Relaxed structures: Pnma Ru2Si(001) on P21/c La2Si2O7(011)

4 cells of Ru2Si(001) on 1 of La2Si2O7(011), with [100] along [100]; the film is strained by +3.1% and −1.5% in the plane and −0.5% along its normal. The learned potential PET-MAD placed the film on the substrate, for up to three pairs of terminations. DFT then relaxed up to 6 Å on each side of the interface, with the rest of the substrate held and the rest of the film rigid, and the same atoms of each slab alone.

The interface (24 La, 84 O, 64 Ru and 56 Si atoms), relaxed in r2SCAN+rVV10:
228
Lattice="5.4243 0 0 -0.0936 15.7818 0 0 0 50.4" pbc="T T F"
La 4.159 8.813 7.118
La 4.361 2.788 7.324
O 2.598 10.458 7.335
O 1.254 2.454 7.551
O -0.059 10.707 7.695
O 0.51 7.665 7.777
O 4.003 0.796 7.937
La 3.93 12.674 8.327
Si 1.398 10.665 8.428
O 2.923 4.249 8.522
O 0.158 4.462 8.594
O 3.037 7.548 8.642
Si 1.486 3.535 8.727
O 5.3 14.545 9.002
Si 1.482 7.847 9.068
O 1.75 12.05 9.16
Si 4.056 15.571 9.184
O 2.789 14.564 9.318
O 1.398 9.43 9.498
La 4.201 5.778 9.969
O 1.453 2.929 10.269
O 0.997 6.945 10.302
O 4.534 12.316 10.414
O 4.272 0.711 10.532
La 1.281 13.653 10.908
O 3.96 10.018 11.489
Si 1.524 3.777 11.656
O 2.748 4.847 11.655
O 3.736 7.356 11.742
Si 4.138 11.605 11.802
O 0.158 4.639 11.936
Si 4.211 0.273 12.083
O -0.082 15.005 12.433
Si 3.972 8.756 12.478
O 2.79 12.223 12.467
O 2.753 15.262 12.509
La 1.401 6.818 12.633
O -0.044 11.924 12.798
O 1.871 2.879 12.947
O 4.497 1.539 13.038
O 5.337 8.669 13.374
O 2.748 8.839 13.581
La 4.075 3.812 13.773
La 1.358 0.878 13.932
La 4.066 13.662 14.206
La 1.349 10.728 14.365
O 2.677 5.701 14.556
O 0.087 5.87 14.764
O 0.927 13.001 15.099
O 3.553 11.661 15.19
O 0.044 2.616 15.34
La 4.023 7.722 15.504
O 2.578 15.059 15.628
O 2.634 2.317 15.67
Si 1.452 5.784 15.659
O -0.011 15.317 15.705
Si 1.214 14.267 16.053
O 5.299 9.881 16.161
Si 1.278 2.92 16.352
O 1.738 7.153 16.459
Si 3.943 10.743 16.455
O 2.71 9.691 16.565
O 1.448 4.509 16.661
La 4.108 0.986 17.145
O 1.217 13.835 17.616
O 0.888 2.108 17.687
O 4.537 7.585 17.73
O 4.113 11.64 17.801
La 1.317 8.707 18.273
O 3.976 5.184 18.757
O 2.715 0.002 18.853
O 3.686 2.54 18.958
Si 1.388 14.732 18.962
Si 4.147 6.773 19.065
O 0.031 15.594 19.256
Si 4.117 11.208 19.364
O 2.79 7.377 19.747
O 5.342 10.158 19.713
Si 3.973 3.909 19.758
O 2.753 10.415 19.789
La 1.401 1.971 19.913
O 5.38 7.077 20.078
O 1.778 13.814 20.227
O 4.404 12.474 20.318
O 5.337 3.823 20.654
O 2.748 3.993 20.861
La 3.982 14.747 21.053
La 1.264 11.813 21.212
La 4.066 8.816 21.486
La 1.349 5.881 21.645
O 2.677 0.854 21.836
O 0.087 1.024 22.044
O 0.927 8.154 22.379
O 3.553 6.814 22.47
O -0.049 13.551 22.62
La 4.023 2.875 22.784
Si 1.448 0.95 22.913
O 2.578 10.213 22.908
O -0.001 10.472 22.971
O 2.465 13.247 23.071
Si 1.213 9.417 23.328
O 5.293 5.053 23.481
O 1.7 2.374 23.604
Si 1.117 13.9 23.715
O 2.732 4.831 23.753
Si 3.933 5.926 23.751
O 1.351 15.508 23.961
La 4.01 11.896 24.453
O 1.14 8.901 24.874
O 4.475 2.582 25.15
O 4.013 6.8 25.126
O 0.607 13.318 25.13
La 1.284 3.906 25.385
O 2.409 10.987 25.897
Si 1.198 9.934 26.139
O 5.327 10.902 26.28
O 3.33 13.524 26.28
Si 3.903 1.991 26.525
O 4.172 0.337 26.592
Si 4.093 6.087 26.618
O 2.322 2.173 26.729
O 0.072 5.333 26.702
O 2.753 5.229 26.784
La 1.291 12.604 27.235
Si 3.803 14.657 27.273
O 1.421 9.162 27.517
O 4.813 2.501 27.782
La 1.422 7.006 27.783
O 4.163 7.192 27.827
La 1.004 0.822 28.046
O 5.19 14.395 28.07
O 2.583 14.739 28.41
Ru 4.556 2.842 29.873
Ru 4.475 6.6 29.871
Ru 4.838 10.46 30.079
Ru 5.253 14.436 30.248
Si 2.561 14.556 30.237
Si 2.227 2.84 30.337
Si 2.353 10.432 30.305
Si 2.24 6.53 30.53
Ru 0.801 12.359 30.93
Ru 0.847 0.854 30.978
Ru 0.68 4.692 30.956
Ru 0.714 8.485 30.973
Ru 3.469 0.744 31.42
Ru 3.346 12.508 31.391
Ru 3.395 8.541 31.524
Ru 3.433 4.653 31.579
Si 4.725 2.662 32.306
Si 4.666 6.605 32.358
Si 4.575 10.561 32.386
Si 4.46 14.505 32.44
Ru 1.612 14.524 32.523
Ru 1.688 10.509 32.632
Ru 1.742 2.698 32.667
Ru 1.676 6.606 32.736
Ru 5.394 0.708 33.492
Ru 5.378 4.622 33.513
Ru 5.342 8.594 33.488
Ru 5.342 12.516 33.466
Si 2.441 0.653 33.775
Si 2.417 8.589 33.85
Si 2.367 12.562 33.75
Si 2.436 4.64 33.87
Ru 3.653 2.635 34.618
Ru 3.647 6.612 34.645
Ru 3.587 10.592 34.63
Ru 3.553 14.496 34.647
Ru 0.935 2.662 35.213
Ru 0.912 6.608 35.213
Ru 0.888 10.553 35.213
Ru 0.865 14.498 35.213
Si 5.139 0.707 36.005
Si 5.116 4.652 36.005
Si 5.093 8.598 36.005
Si 5.069 12.543 36.005
Ru 2.679 0.69 36.28
Ru 2.655 4.636 36.28
Ru 2.632 8.581 36.28
Ru 2.608 12.526 36.28
Ru 4.432 2.685 37.224
Ru 4.408 6.63 37.224
Ru 4.385 10.576 37.224
Ru 4.362 14.521 37.224
Si 1.971 2.667 37.497
Si 1.948 6.613 37.497
Si 1.924 10.558 37.497
Si 1.901 14.504 37.497
Ru 0.752 0.713 38.291
Ru 0.729 4.659 38.291
Ru 0.706 8.604 38.291
Ru 0.682 12.549 38.291
Ru 3.47 0.709 38.857
Ru 3.446 4.655 38.857
Ru 3.423 8.6 38.857
Ru 3.4 12.546 38.857
Si 4.675 2.683 39.682
Si 4.652 6.628 39.682
Si 4.628 10.574 39.682
Si 4.605 14.519 39.682
Ru 1.718 2.686 39.987
Ru 1.694 6.631 39.987
Ru 1.671 10.576 39.987
Ru 1.647 14.522 39.987
Ru 5.381 0.712 40.869
Ru 5.357 4.657 40.869
Ru 5.334 8.603 40.869
Ru 5.31 12.548 40.869
Si 2.478 0.713 41.059
Si 2.455 4.659 41.059
Si 2.432 8.604 41.059
Si 2.408 12.549 41.059
Ru 3.691 2.683 42.016
Ru 3.668 6.628 42.016
Ru 3.644 10.573 42.016
Ru 3.621 14.519 42.016
Ru 0.914 2.686 42.546
Ru 0.89 6.631 42.546
Ru 0.867 10.577 42.546
Ru 0.844 14.522 42.546
Si 4.652 0.717 43.181
Si 4.628 4.662 43.181
Si 4.605 8.607 43.181
Si 4.582 12.553 43.181
Ru 2.169 0.712 43.334
Ru 2.146 4.658 43.334
Ru 2.122 8.603 43.334
Ru 2.099 12.549 43.334

The strained slab of Pnma Ru2Si(001) alone (64 Ru and 32 Si atoms), relaxed in r2SCAN+rVV10:
96
Lattice="5.4243 0 0 -0.0936 15.7818 0 0 0 26.88" pbc="T T F"
Ru 4.963 2.653 6.827
Ru 4.939 6.598 6.827
Ru 4.916 10.544 6.827
Ru 4.893 14.489 6.827
Si 2.454 2.648 7.011
Si 2.43 6.594 7.011
Si 2.407 10.539 7.011
Si 2.384 14.485 7.011
Ru 0.862 0.678 7.657
Ru 0.839 4.624 7.657
Ru 0.815 8.569 7.657
Ru 0.792 12.515 7.657
Ru 3.458 0.679 8.156
Ru 3.435 4.625 8.156
Ru 3.412 8.57 8.156
Ru 3.388 12.516 8.156
Si 4.635 2.651 9.116
Si 4.612 6.596 9.116
Si 4.588 10.541 9.116
Si 4.565 14.487 9.116
Ru 1.735 2.653 9.311
Ru 1.712 6.598 9.311
Ru 1.688 10.544 9.311
Ru 1.665 14.489 9.311
Ru -0.004 0.679 10.175
Ru -0.028 4.624 10.175
Ru -0.051 8.569 10.175
Ru -0.074 12.515 10.175
Si 2.46 0.681 10.497
Si 2.437 4.626 10.497
Si 2.413 8.572 10.498
Si 2.39 12.517 10.498
Ru 3.646 2.654 11.331
Ru 3.623 6.6 11.331
Ru 3.599 10.545 11.331
Ru 3.576 14.49 11.331
Ru 0.941 2.65 11.901
Ru 0.917 6.596 11.901
Ru 0.894 10.541 11.901
Ru 0.87 14.486 11.901
Si 5.145 0.695 12.693
Si 5.121 4.64 12.693
Si 5.098 8.585 12.693
Si 5.074 12.531 12.693
Ru 2.684 0.678 12.968
Ru 2.661 4.623 12.968
Ru 2.637 8.569 12.968
Ru 2.614 12.514 12.968
Ru 4.437 2.673 13.912
Ru 4.414 6.618 13.912
Ru 4.39 10.564 13.912
Ru 4.367 14.509 13.912
Si 1.976 2.655 14.185
Si 1.953 6.601 14.185
Si 1.93 10.546 14.185
Si 1.906 14.492 14.185
Ru 0.758 0.701 14.979
Ru 0.734 4.646 14.979
Ru 0.711 8.592 14.979
Ru 0.688 12.537 14.979
Ru 3.475 0.697 15.545
Ru 3.452 4.643 15.545
Ru 3.428 8.588 15.545
Ru 3.405 12.534 15.545
Si 4.68 2.671 16.37
Si 4.657 6.616 16.37
Si 4.634 10.561 16.37
Si 4.61 14.507 16.37
Ru 1.723 2.673 16.675
Ru 1.7 6.619 16.675
Ru 1.676 10.564 16.675
Ru 1.653 14.51 16.675
Ru 5.386 0.7 17.557
Ru 5.362 4.645 17.557
Ru 5.339 8.591 17.557
Ru 5.316 12.536 17.557
Si 2.484 0.701 17.747
Si 2.46 4.646 17.747
Si 2.437 8.592 17.747
Si 2.414 12.537 17.747
Ru 3.696 2.67 18.703
Ru 3.673 6.616 18.703
Ru 3.65 10.561 18.703
Ru 3.626 14.507 18.703
Ru 0.919 2.674 19.234
Ru 0.896 6.619 19.234
Ru 0.872 10.564 19.234
Ru 0.849 14.51 19.234
Si 4.657 0.705 19.868
Si 4.634 4.65 19.868
Si 4.61 8.595 19.868
Si 4.587 12.541 19.868
Ru 2.174 0.7 20.022
Ru 2.151 4.646 20.022
Ru 2.127 8.591 20.022
Ru 2.104 12.537 20.022
